Relaxed crystal structures

ZrGeP (P4/nmm), relaxed in r2SCAN:
{"group": "P4/nmm", "origin": 2, "cell": {"a": 3.622, "c": 8.217}, "sites": [["Zr", "2c", 0.25, 0.25, 0.2812], ["Ge", "2a", 0.75, 0.25, 0], ["P", "2c", 0.25, 0.25, 0.6192]]}

ZrCoGe (P4/nmm), relaxed in r2SCAN:
{"group": "P4/nmm", "origin": 2, "cell": {"a": 3.903, "c": 6.279}, "sites": [["Zr", "2c", 0.25, 0.25, 0.3071], ["Co", "2a", 0.75, 0.25, 0], ["Ge", "2c", 0.25, 0.25, 0.7704]]}

ZrCoGe (P4/nmm), no spin, relaxed in r2SCAN:
{"group": "P4/nmm", "origin": 2, "cell": {"a": 3.814, "c": 6.431}, "sites": [["Zr", "2c", 0.25, 0.25, 0.3208], ["Co", "2a", 0.75, 0.25, 0], ["Ge", "2c", 0.25, 0.25, 0.7717]]}

ZrRuGe (P4/nmm), relaxed in r2SCAN:
{"group": "P4/nmm", "origin": 2, "cell": {"a": 4.074, "c": 6.393}, "sites": [["Zr", "2c", 0.25, 0.25, 0.3001], ["Ru", "2a", 0.75, 0.25, 0], ["Ge", "2c", 0.25, 0.25, 0.7594]]}

ZrZnGe (P4/nmm), no spin, relaxed in r2SCAN:
{"group": "P4/nmm", "origin": 2, "cell": {"a": 3.827, "c": 7.036}, "sites": [["Zr", "2c", 0.25, 0.25, 0.3498], ["Zn", "2a", 0.75, 0.25, 0], ["Ge", "2c", 0.25, 0.25, 0.7404]]}
